Relaxed structures from a DFT study of interstitial C at the basal ⟨a⟩ edge dislocation in Ru (P63/mmc)

They can include metastable forms and reference structures, such as a clean host or a free molecule. Learned potentials proposed many of the starting structures, and made any amorphous part.

The defect in the dipole's cell (CRu744), relaxed in PBEsol with the first 498 atoms held:
745
Lattice="41.8698 0 0 0.0729 25.5336 2.3305 0 0 9.3219" pbc="T T T"
Ru 9.901 5.577 0.554
Ru 4.471 1.298 0.74
Ru 15.733 1.311 0.733
Ru 7.262 1.406 0.698
Ru 10.095 1.443 0.69
Ru 12.938 1.419 0.696
Ru 4.173 5.471 0.749
Ru 16.022 5.474 0.738
Ru 7.103 5.578 0.681
Ru 13.245 5.621 0.669
Ru 37.989 0.869 0.803
Ru 21.319 1.009 0.784
Ru 40.768 1.008 0.784
Ru 1.676 1.15 0.764
Ru 18.534 1.159 0.763
Ru 29.698 4.915 0.788
Ru 32.416 4.92 0.789
Ru 26.981 4.971 0.786
Ru 35.134 4.976 0.785
Ru 24.264 5.072 0.781
Ru 37.849 5.077 0.781
Ru 21.541 5.201 0.775
Ru 40.57 5.202 0.775
Ru 1.43 5.335 0.768
Ru 18.815 5.339 0.767
Ru 8.628 3.496 1.405
Ru 11.547 3.532 1.365
Ru 0.19 3.17 1.537
Ru 20.036 3.173 1.536
Ru 2.963 3.311 1.514
Ru 17.249 3.324 1.504
Ru 5.788 3.47 1.456
Ru 14.428 3.473 1.461
Ru 31.063 7.032 1.546
Ru 25.691 7.139 1.548
Ru 28.376 7.061 1.546
Ru 33.751 7.065 1.547
Ru 36.436 7.144 1.549
Ru 38.963 11.541 1.546
Ru 36.548 2.911 1.566
Ru 22.799 3.031 1.552
Ru 39.3 3.033 1.553
Ru 23.013 7.254 1.551
Ru 39.115 7.257 1.551
Ru 20.35 7.39 1.56
Ru 41.782 7.389 1.557
Ru 2.553 7.53 1.575
Ru 17.712 7.539 1.58
Ru 5.15 7.698 1.622
Ru 15.136 7.723 1.636
Ru 20.576 11.691 1.563
Ru 41.578 11.687 1.561
Ru 2.316 11.837 1.58
Ru 17.971 11.848 1.583
Ru 4.92 11.984 1.602
Ru 15.368 11.998 1.605
Ru 7.533 12.089 1.621
Ru 10.146 12.115 1.636
Ru 12.755 12.094 1.623
Ru 41.43 16 1.55
Ru 2.19 16.139 1.56
Ru 18.112 16.15 1.561
Ru 4.835 16.262 1.568
Ru 7.493 16.35 1.574
Ru 15.468 16.273 1.569
Ru 10.153 16.38 1.577
Ru 12.812 16.356 1.575
Ru 7.663 7.888 1.708
Ru 12.62 7.874 1.74
Ru 10.159 7.818 1.769
Ru 11.422 5.6 2.842
Ru 8.68 5.588 2.918
Ru 8.665 1.425 3.028
Ru 11.523 1.447 3.008
Ru 14.332 1.374 3.049
Ru 5.598 5.536 3.048
Ru 39.378 0.937 3.123
Ru 0.287 1.079 3.105
Ru 19.927 1.083 3.104
Ru 3.072 1.224 3.084
Ru 17.135 1.235 3.081
Ru 5.876 1.366 3.051
Ru 28.34 4.937 3.118
Ru 31.057 4.91 3.119
Ru 33.775 4.941 3.117
Ru 25.622 5.018 3.114
Ru 36.492 5.023 3.114
Ru 22.904 5.135 3.109
Ru 39.209 5.138 3.109
Ru 0.062 5.268 3.103
Ru 20.179 5.269 3.102
Ru 2.804 5.402 3.094
Ru 17.424 5.408 3.087
Ru 14.637 5.551 3.055
Ru 33.728 9.185 3.083
Ru 25.753 9.265 3.088
Ru 36.386 9.271 3.089
Ru 23.11 9.389 3.096
Ru 39.031 9.393 3.096
Ru 20.483 9.535 3.108
Ru 41.662 9.532 3.106
Ru 2.405 9.682 3.123
Ru 17.877 9.694 3.126
Ru 38.906 13.695 3.076
Ru 41.514 13.845 3.095
Ru 2.259 13.991 3.11
Ru 18.035 14.002 3.112
Ru 4.883 14.128 3.126
Ru 15.413 14.139 3.127
Ru 7.516 14.218 3.138
Ru 12.781 14.225 3.141
Ru 10.149 14.255 3.145
Ru 41.309 18.143 3.099
Ru 2.106 18.274 3.105
Ru 18.208 18.285 3.106
Ru 4.784 18.389 3.108
Ru 15.529 18.399 3.109
Ru 7.47 18.469 3.11
Ru 10.157 18.503 3.111
Ru 12.845 18.476 3.11
Ru 41.029 22.362 3.119
Ru 1.918 22.499 3.104
Ru 18.419 22.509 3.104
Ru 4.67 22.621 3.091
Ru 15.664 22.633 3.09
Ru 7.418 22.709 3.08
Ru 10.166 22.745 3.076
Ru 12.916 22.717 3.08
Ru 4.992 9.849 3.151
Ru 15.295 9.866 3.158
Ru 7.577 9.971 3.202
Ru 10.145 9.992 3.228
Ru 12.716 9.982 3.209
Ru 10.095 3.496 3.707
Ru 12.965 3.523 3.729
Ru 4.374 3.387 3.818
Ru 15.847 3.402 3.819
Ru 7.219 3.535 3.766
Ru 6.004 24.78 3.836
Ru 14.339 24.794 3.835
Ru 8.776 24.852 3.818
Ru 11.563 24.857 3.816
Ru 35.174 2.863 3.902
Ru 24.178 2.965 3.89
Ru 37.924 2.969 3.89
Ru 21.42 3.101 3.875
Ru 40.679 3.101 3.876
Ru 1.574 3.241 3.858
Ru 18.645 3.248 3.851
Ru 29.719 7.038 3.877
Ru 32.407 7.041 3.877
Ru 27.032 7.095 3.877
Ru 35.094 7.098 3.878
Ru 24.351 7.192 3.88
Ru 37.776 7.198 3.88
Ru 21.679 7.32 3.885
Ru 40.451 7.322 3.884
Ru 1.236 7.458 3.894
Ru 19.028 7.463 3.896
Ru 3.858 7.61 3.922
Ru 16.419 7.627 3.931
Ru 37.652 11.47 3.869
Ru 21.881 11.614 3.884
Ru 40.271 11.614 3.884
Ru 1.012 11.762 3.901
Ru 19.273 11.769 3.903
Ru 3.618 11.914 3.922
Ru 16.671 11.926 3.925
Ru 6.225 12.043 3.942
Ru 14.065 12.057 3.946
Ru 40.121 15.926 3.873
Ru 0.873 16.07 3.886
Ru 19.427 16.079 3.886
Ru 3.511 16.205 3.895
Ru 16.792 16.215 3.895
Ru 6.163 16.311 3.901
Ru 14.141 16.321 3.902
Ru 8.823 16.374 3.906
Ru 11.482 16.376 3.906
Ru 0.649 20.329 3.881
Ru 3.369 20.455 3.876
Ru 16.955 20.466 3.876
Ru 6.086 20.557 3.871
Ru 8.803 20.618 3.868
Ru 11.521 20.618 3.868
Ru 14.239 20.567 3.871
Ru 39.541 24.381 3.892
Ru 0.451 24.524 3.873
Ru 19.899 24.53 3.872
Ru 3.228 24.663 3.855
Ru 17.116 24.674 3.852
Ru 6.408 7.809 3.983
Ru 13.884 7.835 4.021
Ru 8.841 12.116 3.961
Ru 11.449 12.112 3.962
Ru 8.9 7.882 4.086
Ru 11.399 7.853 4.086
Ru 10.269 5.571 5.209
Ru 13.051 5.58 5.301
Ru 21.319 1.009 5.445
Ru 40.768 1.008 5.445
Ru 1.677 1.151 5.426
Ru 18.533 1.158 5.423
Ru 4.471 1.296 5.399
Ru 15.732 1.314 5.398
Ru 7.263 1.408 5.362
Ru 10.099 1.441 5.35
Ru 12.938 1.415 5.354
Ru 29.699 4.918 5.45
Ru 32.417 4.917 5.449
Ru 26.981 4.971 5.446
Ru 35.133 4.976 5.447
Ru 24.264 5.072 5.442
Ru 37.85 5.078 5.442
Ru 21.542 5.2 5.436
Ru 40.57 5.203 5.437
Ru 1.424 5.335 5.429
Ru 18.805 5.34 5.428
Ru 4.2 5.466 5.408
Ru 16.055 5.485 5.403
Ru 6.974 5.611 5.356
Ru 35.058 9.222 5.416
Ru 24.429 9.324 5.422
Ru 37.711 9.328 5.423
Ru 21.794 9.461 5.431
Ru 40.349 9.462 5.431
Ru 1.101 9.605 5.444
Ru 19.177 9.613 5.447
Ru 40.21 13.77 5.416
Ru 0.951 13.918 5.433
Ru 19.341 13.926 5.434
Ru 3.57 14.062 5.449
Ru 0.77 18.21 5.434
Ru 3.444 18.335 5.437
Ru 16.87 18.346 5.438
Ru 6.126 18.435 5.439
Ru 14.188 18.442 5.44
Ru 8.813 18.493 5.441
Ru 11.502 18.498 5.441
Ru 0.54 22.431 5.442
Ru 3.295 22.563 5.428
Ru 17.041 22.574 5.428
Ru 6.044 22.671 5.416
Ru 8.793 22.734 5.408
Ru 11.54 22.739 5.406
Ru 14.29 22.681 5.415
Ru 37.99 0.869 5.463
Ru 3.703 9.761 5.466
Ru 16.585 9.782 5.469
Ru 6.28 9.925 5.505
Ru 14.003 9.938 5.516
Ru 16.725 14.076 5.45
Ru 6.198 14.183 5.463
Ru 8.833 14.246 5.474
Ru 14.098 14.19 5.466
Ru 11.465 14.251 5.474
Ru 8.864 9.995 5.552
Ru 11.425 9.997 5.553
Ru 8.654 3.524 6.037
Ru 5.778 3.46 6.131
Ru 11.563 3.492 6.06
Ru 14.411 3.491 6.104
Ru 10.173 24.868 6.145
Ru 36.549 2.911 6.227
Ru 22.8 3.03 6.213
Ru 39.301 3.033 6.214
Ru 0.189 3.17 6.199
Ru 20.034 3.174 6.195
Ru 2.968 3.313 6.171
Ru 17.253 3.323 6.17
Ru 31.063 7.032 6.207
Ru 25.691 7.139 6.209
Ru 28.375 7.061 6.207
Ru 33.75 7.065 6.208
Ru 36.436 7.144 6.209
Ru 23.013 7.254 6.212
Ru 39.115 7.258 6.212
Ru 20.35 7.39 6.219
Ru 41.782 7.389 6.219
Ru 2.556 7.528 6.234
Ru 17.717 7.541 6.242
Ru 38.963 11.541 6.207
Ru 20.576 11.691 6.224
Ru 41.578 11.687 6.222
Ru 2.316 11.837 6.241
Ru 17.971 11.849 6.244
Ru 41.43 15.999 6.211
Ru 2.19 16.139 6.221
Ru 18.112 16.15 6.222
Ru 4.835 16.262 6.229
Ru 7.493 16.349 6.235
Ru 15.468 16.273 6.23
Ru 10.152 16.38 6.238
Ru 12.812 16.356 6.235
Ru 41.158 20.264 6.215
Ru 2.01 20.394 6.209
Ru 18.316 20.404 6.209
Ru 4.727 20.509 6.204
Ru 15.597 20.52 6.204
Ru 7.445 20.594 6.2
Ru 10.162 20.626 6.198
Ru 12.879 20.6 6.2
Ru 40.931 24.453 6.213
Ru 1.84 24.595 6.194
Ru 18.507 24.604 6.193
Ru 4.617 24.726 6.174
Ru 15.727 24.736 6.174
Ru 7.388 24.823 6.159
Ru 12.949 24.831 6.153
Ru 5.148 7.696 6.282
Ru 15.139 7.734 6.302
Ru 4.92 11.984 6.263
Ru 15.369 11.998 6.266
Ru 7.533 12.088 6.28
Ru 10.145 12.115 6.297
Ru 12.755 12.094 6.286
Ru 10.139 7.82 6.431
Ru 7.669 7.877 6.381
Ru 12.633 7.89 6.387
Ru 8.727 5.606 7.514
Ru 11.46 5.591 7.553
Ru 3.073 1.223 7.745
Ru 17.135 1.237 7.741
Ru 5.872 1.363 7.715
Ru 8.673 1.441 7.674
Ru 11.529 1.432 7.689
Ru 14.325 1.382 7.705
Ru 5.578 5.539 7.727
Ru 14.614 5.551 7.693
Ru 33.728 9.184 7.744
Ru 25.753 9.266 7.749
Ru 38.906 13.695 7.737
Ru 7.418 22.709 7.742
Ru 10.167 22.744 7.737
Ru 12.915 22.716 7.74
Ru 39.378 0.937 7.785
Ru 0.286 1.079 7.766
Ru 19.926 1.083 7.765
Ru 28.34 4.937 7.779
Ru 31.057 4.91 7.78
Ru 33.775 4.941 7.779
Ru 25.622 5.018 7.775
Ru 36.492 5.023 7.775
Ru 22.904 5.135 7.77
Ru 39.209 5.138 7.77
Ru 0.06 5.268 7.764
Ru 20.178 5.269 7.763
Ru 2.807 5.401 7.752
Ru 17.427 5.41 7.752
Ru 36.386 9.271 7.75
Ru 23.109 9.389 7.757
Ru 39.031 9.393 7.757
Ru 20.483 9.535 7.768
Ru 41.662 9.532 7.768
Ru 2.405 9.682 7.783
Ru 17.878 9.694 7.788
Ru 4.992 9.846 7.812
Ru 15.296 9.871 7.82
Ru 41.515 13.844 7.756
Ru 2.259 13.991 7.771
Ru 18.035 14.002 7.772
Ru 4.883 14.127 7.786
Ru 15.413 14.14 7.789
Ru 7.516 14.219 7.8
Ru 12.781 14.225 7.801
Ru 10.149 14.255 7.806
Ru 41.309 18.143 7.761
Ru 2.105 18.275 7.767
Ru 18.207 18.285 7.767
Ru 4.785 18.389 7.769
Ru 15.53 18.399 7.77
Ru 7.469 18.47 7.771
Ru 10.158 18.503 7.772
Ru 12.845 18.476 7.771
Ru 41.028 22.362 7.781
Ru 1.919 22.499 7.765
Ru 18.419 22.508 7.765
Ru 4.671 22.622 7.751
Ru 15.664 22.633 7.752
Ru 7.572 9.978 7.861
Ru 10.147 9.992 7.889
Ru 12.711 9.979 7.872
Ru 7.233 3.523 8.403
Ru 10.09 3.501 8.373
Ru 12.978 3.547 8.415
Ru 21.419 3.101 8.536
Ru 40.678 3.101 8.538
Ru 1.576 3.241 8.517
Ru 18.647 3.249 8.515
Ru 4.365 3.387 8.488
Ru 15.836 3.402 8.469
Ru 29.719 7.039 8.538
Ru 32.407 7.04 8.538
Ru 27.032 7.094 8.539
Ru 35.094 7.1 8.539
Ru 24.351 7.193 8.541
Ru 37.776 7.197 8.541
Ru 21.679 7.32 8.545
Ru 40.451 7.322 8.545
Ru 37.652 11.469 8.53
Ru 21.881 11.613 8.545
Ru 40.271 11.614 8.545
Ru 40.12 15.926 8.534
Ru 0.873 16.071 8.547
Ru 19.428 16.078 8.547
Ru 0.649 20.33 8.542
Ru 3.37 20.455 8.537
Ru 16.956 20.466 8.537
Ru 6.086 20.557 8.532
Ru 8.803 20.615 8.529
Ru 11.521 20.622 8.529
Ru 14.238 20.566 8.532
Ru 0.45 24.524 8.534
Ru 19.899 24.531 8.533
Ru 3.229 24.663 8.515
Ru 17.116 24.675 8.513
Ru 6.003 24.781 8.498
Ru 8.778 24.85 8.479
Ru 14.338 24.793 8.495
Ru 11.565 24.858 8.479
Ru 35.175 2.863 8.563
Ru 24.178 2.964 8.551
Ru 37.923 2.969 8.551
Ru 1.237 7.458 8.554
Ru 19.03 7.463 8.559
Ru 3.858 7.607 8.583
Ru 16.42 7.631 8.595
Ru 1.012 11.762 8.562
Ru 19.273 11.769 8.564
Ru 3.618 11.912 8.583
Ru 16.671 11.928 8.587
Ru 6.224 12.047 8.604
Ru 8.841 12.112 8.62
Ru 11.449 12.118 8.625
Ru 14.064 12.053 8.607
Ru 3.511 16.204 8.556
Ru 16.792 16.216 8.557
Ru 6.163 16.312 8.562
Ru 14.141 16.32 8.564
Ru 8.823 16.373 8.567
Ru 11.483 16.377 8.567
Ru 39.541 24.382 8.554
Ru 6.411 7.811 8.66
Ru 13.888 7.837 8.66
Ru 8.905 7.877 8.739
Ru 11.405 7.865 8.753
Ru 35.058 9.221 10.077
Ru 24.429 9.323 10.083
Ru 37.71 9.328 10.084
Ru 21.794 9.461 10.093
Ru 40.349 9.461 10.092
Ru 1.102 9.605 10.105
Ru 19.177 9.613 10.107
Ru 3.701 9.763 10.126
Ru 16.581 9.779 10.133
Ru 40.21 13.77 10.077
Ru 0.951 13.918 10.094
Ru 19.341 13.926 10.095
Ru 3.57 14.063 10.11
Ru 16.725 14.075 10.112
Ru 6.198 14.181 10.124
Ru 8.833 14.248 10.134
Ru 11.465 14.249 10.136
Ru 14.098 14.192 10.126
Ru 0.77 18.21 10.094
Ru 3.444 18.335 10.098
Ru 16.87 18.346 10.099
Ru 6.126 18.434 10.101
Ru 14.188 18.444 10.101
Ru 8.813 18.495 10.102
Ru 11.502 18.497 10.102
Ru 0.54 22.431 10.102
Ru 3.295 22.563 10.089
Ru 17.041 22.575 10.089
Ru 6.044 22.671 10.077
Ru 8.793 22.735 10.068
Ru 11.541 22.739 10.069
Ru 14.289 22.68 10.076
Ru 6.283 9.923 10.167
Ru 14.004 9.938 10.177
Ru 8.863 10.001 10.21
Ru 11.424 9.991 10.218
Ru 4.617 24.724 10.837
Ru 15.725 24.739 10.833
Ru 7.392 24.823 10.816
Ru 12.953 24.833 10.817
Ru 10.167 24.869 10.807
Ru 41.159 20.264 10.876
Ru 2.01 20.394 10.87
Ru 18.316 20.404 10.87
Ru 4.728 20.509 10.865
Ru 15.597 20.52 10.865
Ru 7.445 20.593 10.861
Ru 10.162 20.626 10.859
Ru 12.88 20.6 10.861
Ru 40.932 24.453 10.874
Ru 1.84 24.595 10.855
Ru 18.506 24.604 10.854
Ru 26.89 0.737 0.816
Ru 29.665 0.654 0.824
Ru 32.438 0.667 0.822
Ru 35.22 0.759 0.814
Ru 24.101 0.87 0.799
Ru 28.437 11.3 1.523
Ru 31.071 11.269 1.52
Ru 33.708 11.311 1.526
Ru 25.805 11.397 1.534
Ru 36.339 11.41 1.535
Ru 23.185 11.537 1.548
Ru 28.497 15.546 1.468
Ru 31.07 15.514 1.457
Ru 33.646 15.554 1.491
Ru 25.921 15.671 1.513
Ru 36.222 15.701 1.521
Ru 23.338 15.847 1.539
Ru 38.814 15.853 1.54
Ru 28.31 2.811 1.573
Ru 31.052 2.781 1.575
Ru 33.797 2.823 1.571
Ru 25.559 2.904 1.562
Ru 20.735 16.003 1.552
Ru 31.031 17.646 2.924
Ru 28.458 13.432 3.044
Ru 31.074 13.398 3.037
Ru 28.587 17.644 2.965
Ru 33.532 17.674 2.993
Ru 26.075 17.822 3.028
Ru 28.28 0.683 3.148
Ru 33.831 0.713 3.149
Ru 25.493 0.803 3.137
Ru 36.608 0.816 3.137
Ru 22.709 0.939 3.122
Ru 31.068 9.149 3.084
Ru 28.408 9.177 3.085
Ru 33.689 13.443 3.052
Ru 25.847 13.536 3.059
Ru 36.298 13.556 3.064
Ru 23.248 13.691 3.079
Ru 20.645 13.847 3.096
Ru 36.057 17.856 3.059
Ru 23.497 18.004 3.084
Ru 38.665 18.004 3.089
Ru 20.865 18.148 3.1
Ru 23.952 22.219 3.14
Ru 38.272 22.226 3.135
Ru 21.175 22.369 3.118
Ru 31.049 0.65 3.154
Ru 32.647 21.989 3.213
Ru 26.763 22.08 3.181
Ru 35.48 22.094 3.172
Ru 29.702 21.919 3.254
Ru 29.754 11.274 3.85
Ru 29.785 15.508 3.785
Ru 32.353 15.527 3.798
Ru 27.204 15.587 3.822
Ru 34.931 15.621 3.839
Ru 29.681 2.783 3.906
Ru 32.424 2.795 3.904
Ru 26.935 2.851 3.897
Ru 27.12 11.338 3.858
Ru 32.389 11.281 3.852
Ru 35.025 11.353 3.86
Ru 24.494 11.463 3.871
Ru 24.633 15.763 3.857
Ru 37.515 15.778 3.862
Ru 22.04 15.927 3.876
Ru 25.155 20.062 3.908
Ru 37.073 20.069 3.901
Ru 22.391 20.203 3.89
Ru 39.802 20.196 3.889
Ru 19.671 20.338 3.882
Ru 31.137 24.05 3.946
Ru 28.308 24.079 3.94
Ru 33.967 24.132 3.928
Ru 25.476 24.238 3.911
Ru 36.764 24.249 3.91
Ru 22.681 24.384 3.889
Ru 27.932 19.922 3.971
Ru 34.253 19.963 3.964
Ru 31.462 19.876 4.066
Ru 29.827 17.611 5.245
Ru 32.288 17.619 5.304
Ru 27.329 17.705 5.325
Ru 27.078 9.213 5.418
Ru 29.738 9.154 5.415
Ru 32.399 9.16 5.414
Ru 29.766 13.395 5.368
Ru 32.382 13.414 5.374
Ru 27.15 13.474 5.383
Ru 34.995 13.491 5.387
Ru 24.547 13.611 5.399
Ru 37.601 13.625 5.402
Ru 21.947 13.77 5.418
Ru 34.792 17.751 5.36
Ru 24.794 17.914 5.396
Ru 37.357 17.935 5.409
Ru 22.185 18.078 5.424
Ru 39.984 18.072 5.427
Ru 19.537 18.218 5.434
Ru 19.794 22.44 5.441
Ru 26.887 0.739 5.475
Ru 29.669 0.657 5.485
Ru 32.438 0.671 5.486
Ru 35.221 0.761 5.475
Ru 24.101 0.869 5.46
Ru 28.186 21.989 5.543
Ru 34.061 22.05 5.526
Ru 25.358 22.15 5.488
Ru 36.884 22.158 5.48
Ru 22.56 22.295 5.459
Ru 39.656 22.294 5.456
Ru 31.189 21.961 5.563
Ru 28.499 15.541 6.12
Ru 31.065 15.509 6.114
Ru 28.31 2.81 6.233
Ru 31.052 2.78 6.237
Ru 33.798 2.823 6.233
Ru 25.559 2.904 6.224
Ru 28.436 11.302 6.184
Ru 31.072 11.271 6.181
Ru 33.708 11.309 6.186
Ru 25.805 11.394 6.195
Ru 36.339 11.41 6.196
Ru 23.185 11.537 6.209
Ru 33.645 15.555 6.153
Ru 25.918 15.668 6.175
Ru 36.223 15.701 6.182
Ru 23.339 15.847 6.197
Ru 38.814 15.853 6.2
Ru 20.735 16.003 6.213
Ru 35.669 20.011 6.249
Ru 23.775 20.133 6.226
Ru 38.442 20.133 6.226
Ru 21.027 20.271 6.216
Ru 26.883 24.17 6.249
Ru 35.37 24.193 6.249
Ru 24.078 24.312 6.229
Ru 38.158 24.317 6.229
Ru 21.287 24.458 6.211
Ru 32.837 19.932 6.308
Ru 26.515 19.982 6.262
Ru 29.647 19.951 6.255
Ru 29.715 24.045 6.28
Ru 32.553 24.098 6.268
Ru 28.535 17.617 7.596
Ru 31.055 17.609 7.58
Ru 28.407 9.18 7.746
Ru 31.068 9.15 7.745
Ru 28.457 13.429 7.705
Ru 31.073 13.396 7.702
Ru 33.688 13.443 7.712
Ru 25.848 13.539 7.721
Ru 36.298 13.556 7.725
Ru 23.247 13.689 7.738
Ru 33.527 17.683 7.65
Ru 26.063 17.819 7.713
Ru 36.065 17.855 7.719
Ru 23.487 17.996 7.741
Ru 28.278 0.684 7.809
Ru 31.049 0.65 7.817
Ru 33.829 0.712 7.813
Ru 25.493 0.804 7.799
Ru 36.608 0.815 7.798
Ru 22.709 0.939 7.783
Ru 20.645 13.847 7.757
Ru 38.664 18.005 7.75
Ru 20.864 18.149 7.761
Ru 26.744 22.075 7.833
Ru 35.488 22.101 7.826
Ru 23.949 22.226 7.8
Ru 38.274 22.226 7.798
Ru 21.173 22.369 7.779
Ru 29.707 21.967 7.914
Ru 32.67 22.001 7.876
C 29.732 19.21 8.139
Ru 27.119 11.341 8.52
Ru 29.754 11.271 8.512
Ru 32.389 11.281 8.513
Ru 35.025 11.353 8.521
Ru 24.493 11.462 8.531
Ru 29.78 15.507 8.451
Ru 32.355 15.52 8.46
Ru 27.204 15.59 8.488
Ru 34.932 15.624 8.499
Ru 24.628 15.757 8.518
Ru 37.515 15.777 8.523
Ru 22.039 15.926 8.537
Ru 22.394 20.202 8.549
Ru 19.668 20.339 8.543
Ru 29.681 2.785 8.566
Ru 32.423 2.795 8.566
Ru 26.936 2.852 8.56
Ru 34.317 19.95 8.606
Ru 25.114 20.058 8.571
Ru 37.069 20.071 8.563
Ru 39.805 20.195 8.551
Ru 31.144 24.041 8.618
Ru 28.3 24.095 8.589
Ru 33.972 24.136 8.591
Ru 25.475 24.237 8.571
Ru 36.765 24.252 8.57
Ru 22.68 24.385 8.55
Ru 27.929 19.964 8.651
Ru 31.472 19.929 8.765
Ru 29.839 17.641 9.945
Ru 29.766 13.402 10.031
Ru 32.381 13.408 10.036
Ru 27.152 13.465 10.046
Ru 34.995 13.49 10.048
Ru 32.295 17.617 9.955
Ru 27.318 17.694 10.004
Ru 34.796 17.757 10.026
Ru 27.078 9.212 10.079
Ru 29.738 9.156 10.076
Ru 32.399 9.159 10.075
Ru 24.547 13.612 10.061
Ru 37.601 13.625 10.063
Ru 21.947 13.769 10.079
Ru 24.792 17.917 10.057
Ru 37.359 17.933 10.07
Ru 22.182 18.075 10.084
Ru 39.984 18.072 10.087
Ru 19.537 18.218 10.095
Ru 25.348 22.147 10.149
Ru 36.88 22.159 10.143
Ru 22.56 22.298 10.119
Ru 39.657 22.294 10.116
Ru 19.794 22.44 10.102
Ru 28.189 22.023 10.196
Ru 34.076 22.042 10.176
Ru 31.153 21.945 10.26
Ru 26.584 20.006 10.917
Ru 35.665 20.015 10.912
Ru 23.755 20.131 10.89
Ru 38.444 20.133 10.887
Ru 21.032 20.271 10.877
Ru 29.711 24.047 10.947
Ru 32.548 24.079 10.93
Ru 26.88 24.165 10.913
Ru 35.37 24.189 10.912
Ru 24.075 24.311 10.89
Ru 38.157 24.317 10.891
Ru 21.288 24.459 10.872
Ru 29.354 19.894 11.046
Ru 32.885 19.907 10.99
